Relaxed structures from a DFT study of the etch step (*O)2SiF2 + CH3F(g) → (*O)SiF3 + *OCH3 (CH3F breaking the Si-O back bond; once the site has reacted with 1 HF) on α-cristobalite SiO2(101) with 4.9 single silanols per nm²

They can include metastable forms, forms that only their symmetry keeps from distorting, and reference structures, such as a clean host or a free molecule. Many lattices were held, and may come from another functional. Learned potentials proposed many of the starting structures, and made any amorphous part.

A slab (1 C, 3 F, 19 H, 63 O and 32 Si atoms), relaxed in r2SCAN+rVV10 with the first 40 atoms held:
118
Lattice="12.8567 0 0 -2.0524 12.6918 0 0 0 25" pbc="T T F"
H 7.08 2.814 6
H 3.353 5.987 6
H -0.375 9.16 6
H 8.755 12.333 6
H 1.73 0.184 6.474
H 10.859 3.357 6.474
H 7.132 6.53 6.474
H 3.405 9.703 6.474
O 5.86 1.102 7.332
O 2.133 4.275 7.332
O 11.262 7.448 7.332
O 7.535 10.621 7.332
Si 6.589 2.542 7.355
Si 2.862 5.715 7.355
Si -0.866 8.888 7.355
Si 8.264 12.061 7.355
Si 2.254 0.295 7.843
O 9.267 0.518 7.774
Si 11.383 3.467 7.843
O 5.539 3.691 7.774
Si 7.656 6.64 7.843
O 1.812 6.864 7.774
Si 3.929 9.813 7.843
O 10.941 10.037 7.774
O 0 2.816 7.898
O 9.129 5.989 7.898
O 5.402 9.162 7.898
O 1.675 12.335 7.898
Si 5.232 0.017 8.345
O 2.383 1.84 8.29
Si 1.505 3.19 8.345
O 11.512 5.013 8.29
Si 10.634 6.363 8.345
O 7.785 8.186 8.29
Si 6.907 9.536 8.345
O 4.058 11.358 8.29
O 7.806 2.577 8.414
O 4.078 5.75 8.414
O 0.351 8.923 8.414
O 9.481 12.096 8.414
Si 9.102 1.719 8.85
Si 1.651 8.063 8.847
Si 10.78 11.239 8.845
O 10.409 2.671 8.87
Si 5.374 4.891 8.853
O 6.683 5.839 8.867
O 2.952 9.023 8.866
O -0.773 12.195 8.866
O 1.514 3.94 9.765
O 10.682 6.981 9.835
O 6.957 10.134 9.842
O 5.251 0.634 9.854
O 5.155 4.301 10.345
O 1.454 7.462 10.331
O 10.59 10.647 10.334
O 8.892 1.148 10.351
O 5.603 8.366 11.247
Si 4.57 0.448 11.303
O 0.45 2.157 11.282
Si 0.979 3.681 11.253
O 9.294 5.284 11.283
Si 10.062 6.71 11.295
Si 6.296 9.831 11.29
O 1.782 11.706 11.338
O 3.517 1.641 11.604
O 9.033 7.906 11.643
O -0.156 4.75 11.665
O 5.188 10.936 11.668
O 11.13 0.807 11.755
Si 9.602 1.305 11.792
Si 2.01 7.638 11.841
Si -1.693 10.824 11.834
O 7.217 3.793 11.931
Si 5.738 4.429 11.852
O 3.471 6.975 11.997
O -0.242 10.134 11.993
H 5.576 11.769 11.99
O 2.23 3.885 12.25
O 2.155 9.202 12.225
O -1.502 12.377 12.231
Si 12.62 1.097 12.289
O 9.599 2.838 12.306
Si 8.725 4.194 12.346
O 5.858 5.973 12.311
O 11.221 6.751 12.42
Si 4.997 7.349 12.357
O 7.482 9.852 12.407
Si 1.283 10.55 12.352
O 5.707 0.569 12.476
Si 3.35 2.828 12.712
O 8.811 0.286 12.799
Si -0.303 5.907 12.806
O 0.974 6.893 12.829
Si 8.845 9.067 12.753
O 10.11 10.077 12.819
O 4.774 3.589 12.856
O -0.267 1.688 13.798
O 5.045 7.992 13.843
O 1.448 11.184 13.843
H 8.457 12.287 13.811
O 8.874 4.776 13.858
Si 6.101 0.582 14.011
H 8.486 5.638 14.045
C 7.424 12.572 14.016
O 2.752 2.247 14.106
H 0.598 1.921 14.17
H 5.894 8.277 14.195
O 8.62 8.389 14.224
O -0.432 5.287 14.293
F 7.092 1.744 14.361
H 6.891 11.711 14.409
H 11.688 4.687 14.452
F 4.626 11.898 14.492
H 3.281 1.605 14.593
H 1.663 10.58 14.558
H 9.455 0.699 14.739
H 9.381 8.357 14.809
F 4.862 0.836 14.968

A slab (1 C, 3 F, 19 H, 63 O and 32 Si atoms), relaxed in r2SCAN+rVV10 with the first 40 atoms held:
118
Lattice="12.8567 0 0 -2.0524 12.6918 0 0 0 25" pbc="T T F"
H 7.08 2.814 6
H 3.353 5.987 6
H -0.375 9.16 6
H 8.755 12.333 6
H 1.73 0.184 6.474
H 10.859 3.357 6.474
H 7.132 6.53 6.474
H 3.405 9.703 6.474
O 5.86 1.102 7.332
O 2.133 4.275 7.332
O 11.262 7.448 7.332
O 7.535 10.621 7.332
Si 6.589 2.542 7.355
Si 2.862 5.715 7.355
Si -0.866 8.888 7.355
Si 8.264 12.061 7.355
Si 2.254 0.294 7.843
O 9.266 0.518 7.774
Si 11.383 3.467 7.843
O 5.539 3.691 7.774
Si 7.656 6.64 7.843
O 1.812 6.864 7.774
Si 3.929 9.813 7.843
O 10.942 10.037 7.774
O 0 2.816 7.898
O 9.129 5.989 7.898
O 5.402 9.162 7.898
O 1.675 12.335 7.898
Si 5.232 0.017 8.345
O 2.383 1.84 8.29
Si 1.505 3.19 8.345
O 11.512 5.013 8.29
Si 10.634 6.363 8.345
O 7.785 8.186 8.29
Si 6.907 9.536 8.345
O 4.058 11.358 8.29
O 7.806 2.577 8.414
O 4.078 5.75 8.414
O 0.351 8.923 8.414
O 9.48 12.096 8.414
Si 9.103 1.719 8.849
Si 10.778 11.238 8.848
O 10.411 2.669 8.871
Si 5.377 4.891 8.856
O 6.683 5.843 8.867
Si 1.651 8.063 8.851
O 2.951 9.022 8.868
O -0.773 12.192 8.868
O 1.546 3.941 9.765
O 10.673 7.003 9.824
O 6.94 10.148 9.833
O 5.237 0.619 9.864
O 1.447 7.469 10.339
O 10.566 10.656 10.337
O 8.892 1.151 10.353
O 5.196 4.293 10.352
O 0.414 2.131 11.198
Si 0.953 3.654 11.223
O 9.267 5.295 11.228
Si 4.544 0.443 11.309
Si 10.016 6.732 11.267
O 5.539 8.429 11.252
Si 6.258 9.883 11.278
O 1.744 11.705 11.357
O 3.498 1.652 11.592
O -0.191 4.727 11.603
O 8.989 7.923 11.618
O 5.16 11.009 11.624
O 11.106 0.832 11.808
Si 9.58 1.334 11.8
Si 5.725 4.473 11.876
Si 1.962 7.636 11.865
Si 11.104 10.816 11.853
O -0.299 10.133 12.011
H 5.556 11.83 11.964
O 7.204 3.863 12.073
O 3.432 7.009 12.055
Si 12.618 1.11 12.271
O 9.591 2.876 12.277
O 2.15 3.841 12.288
O 5.817 6.026 12.281
O 2.076 9.195 12.274
O -1.543 12.372 12.253
Si 8.741 4.249 12.359
O 11.178 6.76 12.394
Si 4.967 7.401 12.372
O 7.454 9.929 12.379
Si 1.221 10.557 12.373
O 5.657 0.579 12.505
Si 3.33 2.828 12.71
Si -0.374 5.872 12.744
Si 8.767 9.067 12.746
O 8.775 0.336 12.815
O 4.724 3.637 12.849
O 0.92 6.838 12.818
O 10.042 10.071 12.823
O -0.153 1.784 13.752
O 8.932 4.938 13.825
H 8.399 12.261 13.808
O 5.071 8.035 13.858
O 1.381 11.218 13.853
Si 6.056 0.53 14.039
C 7.394 12.623 14.032
H 0.752 1.828 14.108
O 2.773 2.225 14.116
H 9.836 4.918 14.171
O -0.731 5.168 14.17
H 5.954 8.231 14.195
O 8.457 8.375 14.186
H 8.749 7.465 14.309
F 7.041 1.682 14.436
H -0.329 4.311 14.353
F 4.578 11.83 14.468
H 6.818 11.815 14.471
H 3.327 1.599 14.599
H 1.498 10.623 14.598
H 9.498 0.775 14.724
F 4.819 0.759 15.009
